Relaxed surfaces of Ti2SB (P63/mmc)

Miller indices refer to the conventional cell with roughly a = 3.3 Å, c = 11.3 Å. A slab's termination, or an adsorbate's site, needn't be the most stable one. Unless it was free, the lattice is the bulk crystal's, which may come from another functional.

A (0001) slab (4 B, 4 S and 8 Ti atoms), relaxed in PBEsol:
16
Lattice="3.2467 0 0 0 5.6235 0 0 0 25.9706" pbc="T T F"
S 1.623 0.846 7.413
Ti 0 1.781 8.932
Ti 1.623 4.797 9.041
B 1.623 2.826 10.109
B 0 0.014 10.191
Ti 0 3.747 11.338
Ti 1.623 0.97 11.381
S 0 1.889 13
S 1.623 4.7 12.971
Ti 1.623 0.935 14.633
Ti 0 3.782 14.589
B 1.623 2.826 15.78
B 0 0.014 15.861
Ti 0 1.985 16.929
Ti 1.623 4.593 17.038
S 0 3.658 18.558

A (0001) slab (2 B, 2 S and 4 Ti atoms), relaxed in PBEsol with the first 3 atoms held:
8
Lattice="3.2467 0 0 -1.6234 2.8117 0 0 0 24.3498" pbc="T T F"
S 1.623 0.937 11.365
Ti 0 1.874 12.985
B 0 0 14.182
Ti 1.623 0.937 7.412
B 0 0 8.494
Ti 0 1.874 9.739
Ti 1.623 0.937 15.508
S 0 1.874 16.946

A (10-10) slab (8 B, 8 S and 16 Ti atoms), relaxed in PBEsol:
32
Lattice="3.2467 0 0 0 11.2706 0 0 0 26.8842" pbc="T T F"
S 1.623 8.453 7.328
Ti 0 6.955 8.44
Ti 0 9.951 8.44
B 1.623 5.72 9.231
B 1.623 11.186 9.231
Ti 0 1.091 10.235
Ti 0 4.544 10.235
S 0 8.453 10.267
S 1.623 2.818 10.902
Ti 1.623 6.845 11.197
Ti 1.623 10.061 11.197
B 0 5.642 12.071
B 0 11.263 12.071
Ti 1.623 1.214 12.941
Ti 1.623 4.421 12.941
S 1.623 8.453 13.053
S 0 2.818 13.832
Ti 0 6.85 13.943
Ti 0 10.056 13.943
B 1.623 0.007 14.813
B 1.623 5.628 14.813
Ti 0 1.209 15.687
Ti 0 4.426 15.687
S 0 8.453 15.983
S 1.623 2.818 16.617
Ti 1.623 6.727 16.649
Ti 1.623 10.179 16.649
B 0 0.085 17.653
B 0 5.55 17.653
Ti 1.623 1.319 18.444
Ti 1.623 4.316 18.444
S 0 2.818 19.556

A (10-11) slab (8 B, 8 S and 16 Ti atoms), relaxed in PBEsol with the first 13 atoms held:
32
Lattice="3.2467 0 0 1.6234 11.616 0 0 0 26.5842" pbc="T T F"
B 3.247 9.574 11.277
S 1.623 6.613 11.505
Ti 3.247 4.814 12.022
Ti 1.623 10.509 12.476
B 1.623 3.426 12.641
Ti 3.247 7.959 12.806
Ti 3.247 2.038 13.261
S 1.623 0.238 13.778
B 1.623 8.894 14.005
S 3.247 5.933 14.233
Ti 1.623 4.133 14.75
Ti 3.247 9.828 15.204
B 3.247 2.745 15.369
Ti 3.247 9.307 7.595
B 1.623 10.256 8.513
S 3.247 7.239 8.652
Ti 1.623 5.495 9.439
Ti 3.247 11.111 9.827
B 3.247 4.125 9.872
Ti 1.623 8.601 10.102
Ti 1.623 2.768 10.609
S 3.247 0.96 10.922
Ti 1.623 7.292 15.556
Ti 1.623 1.375 15.945
S 1.623 11.189 16.466
B 3.247 8.266 16.8
S 1.623 5.173 17.035
Ti 3.247 3.456 17.375
Ti 1.623 9.283 17.864
B 1.623 2.008 18.111
Ti 3.247 0.612 18.588
S 3.247 10.499 19.302

A (20-21) slab (16 B, 16 S and 32 Ti atoms), relaxed in PBEsol with the first 28 atoms held:
64
Lattice="3.2467 0 0 1.6234 22.7158 0 0 0 27.7524" pbc="T T F"
Ti 1.623 20.6 11.535
S 1.623 7.576 11.8
B 3.247 16.08 11.916
S 3.247 1.868 12.032
Ti 1.623 11.56 12.296
Ti 3.247 5.852 12.529
B 3.247 21.672 12.613
Ti 1.623 14.776 12.698
Ti 3.247 9.068 12.93
S 1.623 18.76 13.195
B 1.623 4.548 13.311
S 3.247 13.052 13.427
Ti 3.247 0.028 13.692
Ti 3.247 17.035 13.924
B 1.623 10.14 14.008
Ti 3.247 3.244 14.093
Ti 3.247 20.252 14.325
S 3.247 7.228 14.59
B 1.623 15.732 14.706
S 1.623 1.52 14.822
Ti 3.247 11.211 15.087
Ti 1.623 5.504 15.319
B 1.623 21.324 15.403
Ti 3.247 14.428 15.488
Ti 1.623 8.72 15.72
S 3.247 18.412 15.985
B 3.247 4.2 16.101
S 1.623 12.704 16.217
Ti 3.247 9.775 7.61
S 1.623 19.48 7.558
B 1.623 10.826 8.406
Ti 3.247 17.838 8.466
Ti 3.247 20.847 8.843
S 3.247 7.841 8.9
B 1.623 16.509 9.103
Ti 3.247 11.829 9.611
B 1.623 21.99 9.784
Ti 1.623 6.199 9.891
Ti 3.247 15.217 9.973
Ti 1.623 9.374 10.176
B 3.247 4.887 10.492
S 1.623 13.441 10.495
S 3.247 19.106 10.453
Ti 1.623 0.302 10.972
B 3.247 10.464 11.245
Ti 1.623 17.384 11.187
Ti 1.623 3.623 11.392
Ti 3.247 22.402 16.423
Ti 1.623 16.631 16.632
Ti 1.623 2.909 16.831
B 3.247 9.838 16.852
Ti 1.623 19.978 17.041
S 3.247 1.179 17.547
S 1.623 6.806 17.464
B 3.247 15.34 17.534
Ti 1.623 10.966 17.807
Ti 3.247 5.14 18.008
Ti 1.623 14.002 18.182
B 3.247 21.02 18.209
B 1.623 3.786 18.907
S 3.247 12.352 19.085
Ti 1.623 22.161 19.151
Ti 3.247 2.456 19.539
S 1.623 0.812 20.438
